Relaxed crystal structures

Fe3Ge (P63/mmc), relaxed in PBE:
{"group": "P6_3/mmc", "cell": {"a": 5.134, "c": 4.219}, "sites": [["Fe", "6h", 0.8379, 0.6758, 0.25], ["Ge", "2c", "1/3", "2/3", 0.25]]}

CoNi3 (P63/mmc), relaxed in PBE:
{"group": "P6_3/mmc", "cell": {"a": 4.986, "c": 4.065}, "sites": [["Ni", "6h", 0.8327, 0.6654, 0.25], ["Co", "2c", "1/3", "2/3", 0.25]]}

Co3Rh (P63/mmc), relaxed in PBE:
{"group": "P6_3/mmc", "cell": {"a": 5.158, "c": 4.121}, "sites": [["Co", "6h", 0.8391, 0.6782, 0.25], ["Rh", "2c", "1/3", "2/3", 0.25]]}

Co3Ni (P63/mmc), relaxed in PBE:
{"group": "P6_3/mmc", "cell": {"a": 4.993, "c": 4.03}, "sites": [["Co", "6h", 0.8346, 0.6692, 0.25], ["Ni", "2c", "1/3", "2/3", 0.25]]}

Co3Zn (P63/mmc), relaxed in PBE:
{"group": "P6_3/mmc", "cell": {"a": 5.078, "c": 4.134}, "sites": [["Co", "6h", 0.8349, 0.6698, 0.25], ["Zn", "2c", "1/3", "2/3", 0.25]]}

FeNi3 (P63/mmc), relaxed in PBE:
{"group": "P6_3/mmc", "cell": {"a": 5.025, "c": 4.071}, "sites": [["Ni", "6h", 0.8344, 0.6688, 0.25], ["Fe", "2c", "1/3", "2/3", 0.25]]}

CoPt3 (P63/mmc), relaxed in PBE:
{"group": "P6_3/mmc", "cell": {"a": 5.483, "c": 4.522}, "sites": [["Pt", "6h", 0.8312, 0.6624, 0.25], ["Co", "2c", "1/3", "2/3", 0.25]]}
